Relaxed surfaces of Ta3O7I (Cmcm)

Miller indices refer to the conventional cell with roughly a = 3.9 Å, b = 47.3 Å, c = 3.8 Å. A slab's termination, or an adsorbate's site, needn't be the most stable one. Unless it was free, the lattice is the bulk crystal's, which may come from another functional.

A (010) slab (2 I, 14 O and 6 Ta atoms), relaxed in r2SCAN:
22
Lattice="3.7965 0 0 0 3.8579 0 0 0 35.4032" pbc="T T F"
I 0.949 0 7.451
O 2.847 1.929 9.617
Ta 2.847 0 9.734
O 0.949 0 10.41
O 2.847 0 11.901
Ta 0.949 0 12.511
O 0.949 1.929 12.519
O 0.949 0 14.423
Ta 0.949 0 16.322
O 0.949 1.929 16.371
O 2.847 0 16.86
O 0.949 0 18.544
O 2.847 1.929 19.033
Ta 2.847 0 19.081
O 2.847 0 20.98
Ta 2.847 0 22.892
O 2.847 1.929 22.884
O 0.949 0 23.503
O 2.847 0 24.993
Ta 0.949 0 25.669
O 0.949 1.929 25.787
I 2.847 0 27.952
